Relaxed structures from a DFT study of NHNH adsorbed on Ru(10-11)

They can include metastable forms and reference structures, such as a clean host or a free molecule. Learned potentials proposed many of the starting structures, and made any amorphous part.

A slab (H2N2Ru56), relaxed in rev-vdW-DF2 with the first 28 atoms held:
60
Lattice="9.7555 0 0 -4.8777 9.4871 0 0 0 22.5" pbc="T T F"
Ru 3.493 0 6
Ru 8.371 1.355 6
Ru 3.493 2.711 6
Ru -1.385 4.066 6
Ru 3.493 5.421 6
Ru -1.385 6.777 6
Ru 3.493 8.132 6
Ru 0.866 0 6.343
Ru 5.743 1.355 6.343
Ru 0.866 2.711 6.343
Ru 5.744 4.066 6.343
Ru 0.866 5.421 6.343
Ru 5.744 6.777 6.343
Ru 0.866 8.132 6.343
Ru 7.241 0 8.058
Ru 2.363 1.355 8.058
Ru 7.241 2.711 8.058
Ru 2.363 4.066 8.058
Ru -2.515 5.421 8.058
Ru 2.363 6.777 8.058
Ru -2.515 8.132 8.058
Ru 4.614 0 8.401
Ru -0.264 1.355 8.401
Ru 4.614 2.711 8.401
Ru -0.264 4.066 8.401
Ru 4.614 5.421 8.401
Ru -0.264 6.777 8.401
Ru 4.614 8.132 8.401
Ru 1.23 2.716 10.142
Ru 6.098 4.08 10.118
Ru 6.1 6.777 10.119
Ru 1.228 8.141 10.141
Ru 1.22 0.001 10.154
Ru 6.101 1.371 10.154
Ru 1.23 5.429 10.158
Ru 8.347 0.004 10.482
Ru 3.472 1.361 10.484
Ru -1.397 2.726 10.495
Ru 3.469 4.068 10.477
Ru -1.409 5.425 10.479
Ru 3.469 6.787 10.479
Ru -1.395 8.127 10.5
Ru 5.011 0.022 12.145
Ru 0.134 1.347 12.142
Ru 5.034 2.722 12.143
Ru 5.031 5.426 12.13
Ru 5.032 8.133 12.143
Ru 0.122 4.08 12.194
Ru 0.123 6.774 12.198
Ru 2.34 0.027 12.429
Ru 7.222 1.339 12.431
Ru 2.349 2.713 12.421
Ru 2.402 5.425 12.437
Ru 2.345 8.139 12.421
Ru 7.215 4.041 12.523
Ru -2.542 6.816 12.521
N -1.039 4.715 13.803
N -1.038 6.143 13.803
H -0.925 4.324 14.746
H -0.936 6.535 14.747

A slab (H2N2Ru56), relaxed in rev-vdW-DF2 with the first 28 atoms held:
60
Lattice="9.7555 0 0 -4.8777 9.4871 0 0 0 22.5" pbc="T T F"
Ru 3.493 0 6
Ru 8.371 1.355 6
Ru 3.493 2.711 6
Ru -1.385 4.066 6
Ru 3.493 5.421 6
Ru -1.385 6.777 6
Ru 3.493 8.132 6
Ru 0.866 0 6.343
Ru 5.743 1.355 6.343
Ru 0.866 2.711 6.343
Ru 5.744 4.066 6.343
Ru 0.866 5.421 6.343
Ru 5.744 6.777 6.343
Ru 0.866 8.132 6.343
Ru 7.241 0 8.058
Ru 2.363 1.355 8.058
Ru 7.241 2.711 8.058
Ru 2.363 4.066 8.058
Ru -2.515 5.421 8.058
Ru 2.363 6.777 8.058
Ru -2.515 8.132 8.058
Ru 4.614 0 8.401
Ru -0.264 1.355 8.401
Ru 4.614 2.711 8.401
Ru -0.264 4.066 8.401
Ru 4.614 5.421 8.401
Ru -0.264 6.777 8.401
Ru 4.614 8.132 8.401
Ru 1.231 2.718 10.138
Ru 6.097 4.071 10.15
Ru 6.112 6.785 10.138
Ru 1.227 0.005 10.164
Ru 6.119 1.362 10.164
Ru 1.221 5.43 10.152
Ru 1.24 8.137 10.162
Ru 8.349 0.003 10.486
Ru 3.476 1.366 10.472
Ru -1.391 2.707 10.483
Ru 3.476 4.075 10.482
Ru -1.402 5.422 10.482
Ru 3.486 6.79 10.484
Ru -1.403 8.132 10.47
Ru 4.998 0.005 12.127
Ru 5.002 2.719 12.139
Ru 0.137 4.065 12.139
Ru 5.016 5.438 12.138
Ru 0.133 6.776 12.139
Ru 0.135 1.353 12.212
Ru 5.012 8.147 12.212
Ru 2.422 0.004 12.437
Ru 2.354 2.716 12.425
Ru 7.216 4.072 12.42
Ru 2.34 5.421 12.426
Ru -2.518 6.784 12.425
Ru 7.226 1.452 12.504
Ru 2.349 8.054 12.5
N 9.349 0.006 13.72
N 7.921 0.008 13.814
H 0.036 0.01 14.645
H 7.596 0.011 14.789
